Relaxed crystal structures

BaPtSn (P213), relaxed in r2SCAN:
{"group": "P2_13", "cell": {"a": 7.15}, "sites": [["Ba", "4a", 0.3458, 0.3458, 0.3458], ["Pt", "4a", 0.081, 0.081, 0.081], ["Sn", "4a", 0.6606, 0.6606, 0.6606]]}

PtSbTe (P213), relaxed in r2SCAN:
{"group": "P2_13", "cell": {"a": 6.603}, "sites": [["Te", "4a", 0.3737, 0.3737, 0.3737], ["Pt", "4a", 0.0059, 0.0059, 0.0059], ["Sb", "4a", 0.6271, 0.6271, 0.6271]]}

BiPtTe (P213), relaxed in r2SCAN:
{"group": "P2_13", "cell": {"a": 6.723}, "sites": [["Te", "4a", 0.3734, 0.3734, 0.3734], ["Pt", "4a", -0.004, -0.004, -0.004], ["Bi", "4a", 0.6307, 0.6307, 0.6307]]}

PtGeSb (P213), relaxed in r2SCAN:
{"group": "P2_13", "cell": {"a": 6.283}, "sites": [["Ge", "4a", 0.3787, 0.3787, 0.3787], ["Pt", "4a", -0.0133, -0.0133, -0.0133], ["Sb", "4a", 0.6238, 0.6238, 0.6238]]}

BaPtSb (P213), relaxed in r2SCAN:
{"group": "P2_13", "cell": {"a": 7.116}, "sites": [["Ba", "4a", 0.3704, 0.3704, 0.3704], ["Pt", "4a", 0.0911, 0.0911, 0.0911], ["Sb", "4a", 0.6723, 0.6723, 0.6723]]}

PtSbPo (P213), relaxed in r2SCAN:
{"group": "P2_13", "cell": {"a": 6.717}, "sites": [["Po", "4a", 0.3704, 0.3704, 0.3704], ["Pt", "4a", 0.0138, 0.0138, 0.0138], ["Sb", "4a", 0.6267, 0.6267, 0.6267]]}

BaPtBi (P213), relaxed in r2SCAN:
{"group": "P2_13", "cell": {"a": 7.297}, "sites": [["Ba", "4a", 0.3273, 0.3273, 0.3273], ["Pt", "4a", 0.0713, 0.0713, 0.0713], ["Bi", "4a", 0.6881, 0.6881, 0.6881]]}

RbPtTe (P213), relaxed in r2SCAN:
{"group": "P2_13", "cell": {"a": 7.208}, "sites": [["Rb", "4a", 0.371, 0.371, 0.371], ["Pt", "4a", 0.102, 0.102, 0.102], ["Te", "4a", 0.6646, 0.6646, 0.6646]]}

PtSnSb (P213), relaxed in r2SCAN:
{"group": "P2_13", "cell": {"a": 6.53}, "sites": [["Sn", "4a", 0.3718, 0.3718, 0.3718], ["Pt", "4a", 0.0034, 0.0034, 0.0034], ["Sb", "4a", 0.626, 0.626, 0.626]]}

RbPtSb (P213), relaxed in r2SCAN:
{"group": "P2_13", "cell": {"a": 7.188}, "sites": [["Rb", "4a", 0.3619, 0.3619, 0.3619], ["Pt", "4a", 0.0993, 0.0993, 0.0993], ["Sb", "4a", 0.655, 0.655, 0.655]]}

BiPtTe (P3m1), relaxed in r2SCAN:
{"group": "P3m1", "cell": {"a": 4.12, "c": 5.425}, "sites": [["Pt", "1a", 0, 0, 0], ["Te", "1b", "1/3", "2/3", 0.2355], ["Bi", "1c", "2/3", "1/3", 0.735]]}

BiPtTe (P-3m1), relaxed in r2SCAN:
{"group": "P-3m1", "cell": {"a": 4.089, "c": 11.082}, "sites": [["Pt", "2c", 0, 0, 0.2594], ["Te", "2d", "1/3", "2/3", 0.375], ["Bi", "2d", "1/3", "2/3", 0.8735]]}

BiPtTe (Pca21), relaxed in r2SCAN:
{"group": "Pca2_1", "cell": {"a": 6.719, "b": 6.723, "c": 6.724}, "sites": [["Pt", "4a", -0.0039, 0.2543, 0.004], ["Bi", "4a", 0.6275, 0.8776, 0.6307], ["Te", "4a", 0.3715, 0.6217, 0.3732]]}
